Relaxed structures: P21/c Ba2Bi2O5(100) on Pnma BiCuS2(001)

1 cell of Ba2Bi2O5(100) on 2 of BiCuS2(001), with [001] along [100]; the film is strained by +3.2% and +1.8% in the plane and −1.3% along its normal. The learned potential PET-MAD placed the film on the substrate, for up to three pairs of terminations. DFT then relaxed up to 6 Å on each side of the interface, with the rest of the substrate held and the rest of the film rigid, and the same atoms of each slab alone.

The interface (12 Ba, 28 Bi, 16 Cu, 30 O and 32 S atoms), relaxed in r2SCAN+rVV10:
118
Lattice="0 6.1787 0 -7.7835 0 0 0 0 64" pbc="T T F"
S -4.865 5.334 7.351
S -0.973 5.334 7.351
Cu -4.863 1.258 8.046
Cu -0.971 1.258 8.046
S -6.808 2.244 8.526
S -2.916 2.244 8.526
Bi -6.811 4.765 9.049
Bi -2.92 4.765 9.049
Bi -4.868 1.469 11.027
Bi -0.976 1.469 11.027
S -4.865 3.982 11.503
S -0.973 3.982 11.503
Cu -6.811 4.657 12.564
Cu -2.919 4.657 12.564
S -6.811 0.754 12.679
S -2.919 0.754 12.679
S -6.811 3.844 14.696
S -2.919 3.844 14.696
Cu -6.811 1.568 14.811
Cu -2.919 1.568 14.811
S -4.865 0.854 15.861
S -0.973 0.854 15.861
Bi -4.865 4.52 16.394
Bi -0.973 4.52 16.394
Bi -6.811 1.659 18.173
Bi -2.919 1.659 18.173
S -6.811 5.324 18.706
S -2.919 5.324 18.706
Cu -4.865 4.611 19.756
Cu -0.973 4.611 19.756
S -4.865 2.335 19.871
S -0.973 2.335 19.871
S -4.865 5.424 21.888
S -0.973 5.424 21.888
Cu -4.865 1.521 22.003
Cu -0.973 1.521 22.003
S -6.811 2.235 23.053
S -2.919 2.235 23.053
Bi -6.811 4.748 23.586
Bi -2.919 4.748 23.586
Bi -4.865 1.431 25.366
Bi -0.973 1.431 25.366
S -4.865 3.944 25.898
S -0.973 3.944 25.898
Cu -6.811 4.657 26.948
Cu -2.919 4.657 26.948
S -6.811 0.754 27.063
S -2.919 0.754 27.063
S -6.811 3.844 29.08
S -2.919 3.844 29.08
Cu -6.811 1.568 29.195
Cu -2.919 1.568 29.195
S -4.865 0.84 30.198
S -0.97 0.856 30.266
Bi -4.851 4.511 30.72
Bi -0.959 4.524 30.833
Bi -6.75 1.627 32.541
Bi -2.93 1.671 32.524
S -2.921 5.335 33.074
S -6.948 5.324 33.251
Cu -4.926 4.438 33.663
S -0.917 2.411 34.119
S -4.86 2.258 34.311
Cu -1.034 4.653 34.432
O -1.673 5.249 36.148
Bi -2.174 1.129 36.633
Bi -3.995 4.447 36.762
O -5.748 4.192 37.949
O -3.553 0.018 37.973
O -0.613 1.202 37.977
O -3.051 3.079 38.022
Ba -0.523 4.476 38.322
Ba -5.822 1.505 38.356
Ba -1.921 1.499 40.249
Ba -4.527 4.591 40.268
O -4.529 1.748 40.616
O -7.252 3.024 40.628
O -1.907 4.855 40.6
O -6.947 6.118 40.651
Bi -6.113 1.867 41.94
Bi -0.335 4.941 41.936
O -1.271 0.621 42.85
O -5.17 3.711 42.856
Bi -2.209 2.49 43.763
Bi -4.212 5.563 43.762
O -3.334 1.309 45.078
O -0.603 2.612 45.072
O -3.078 4.385 45.078
O -5.808 5.715 45.076
Ba -5.784 2.826 45.461
Ba -0.634 5.92 45.458
Ba -1.903 2.882 47.361
Ba -4.542 5.971 47.365
O -1.939 0.016 47.743
O -6.99 1.318 47.742
O -4.512 3.102 47.745
O -7.244 4.418 47.739
Bi -0.335 0.138 49.055
Bi -6.113 3.242 49.059
O -1.271 1.996 49.97
O -5.17 5.086 49.976
Bi -4.212 0.76 50.881
Bi -2.209 3.865 50.882
O -3.36 2.717 52.197
O -0.607 3.985 52.196
O -3.001 5.782 52.151
O -5.764 0.821 52.252
Ba -0.596 1.153 52.581
Ba -5.793 4.196 52.615
Ba -1.945 4.24 54.413
Ba -4.375 1.265 54.539
O -6.856 2.631 54.731
O -1.802 1.591 54.891
O -4.513 4.643 54.88
O -7.566 5.657 55.069
Bi -0.015 1.401 56.112
Bi -6.027 4.705 56.279
O -5.662 0.532 56.668

The strained slab of P21/c Ba2Bi2O5(100) alone (12 Ba, 12 Bi and 30 O atoms), relaxed in r2SCAN+rVV10:
54
Lattice="0 6.1787 0 -7.7835 0 0 0 0 33.6" pbc="T T F"
O -1.797 5.149 6.554
Bi -2.141 0.987 6.95
Bi -3.923 4.301 7.108
O -3.679 0.037 8.16
O -0.625 1.053 8.345
O -5.71 4.106 8.34
O -2.987 3.042 8.47
Ba -0.498 4.428 8.684
Ba -5.845 1.455 8.807
Ba -1.907 1.491 10.616
Ba -4.505 4.547 10.632
O -4.51 1.722 11.021
O -7.252 2.989 11.007
O -1.884 4.864 10.963
O -6.916 6.091 11.056
Bi -6.109 1.848 12.33
Bi -0.331 4.923 12.326
O -1.267 0.602 13.24
O -5.167 3.693 13.246
Bi -2.205 2.472 14.153
Bi -4.208 5.545 14.152
O -3.33 1.291 15.468
O -0.599 2.594 15.462
O -3.074 4.367 15.468
O -5.804 5.697 15.466
Ba -0.63 5.902 15.848
Ba -5.78 2.808 15.851
Ba -1.9 2.864 17.751
Ba -4.538 5.953 17.755
O -6.986 1.3 18.132
O -4.508 3.083 18.135
O -7.24 4.4 18.129
O -1.935 6.176 18.133
Bi -0.331 0.12 19.445
Bi -6.109 3.224 19.449
O -1.267 1.978 20.36
O -5.167 5.068 20.366
Bi -4.208 0.742 21.271
Bi -2.205 3.847 21.272
O -2.997 5.764 22.542
O -5.761 0.803 22.642
O -3.356 2.699 22.588
O -0.603 3.967 22.586
Ba -0.593 1.135 22.971
Ba -5.789 4.178 23.005
Ba -1.941 4.222 24.803
Ba -4.371 1.247 24.929
O -6.853 2.613 25.121
O -1.798 1.573 25.281
O -4.509 4.625 25.27
O -7.562 5.639 25.459
Bi -0.011 1.383 26.502
Bi -6.023 4.687 26.669
O -5.658 0.514 27.058
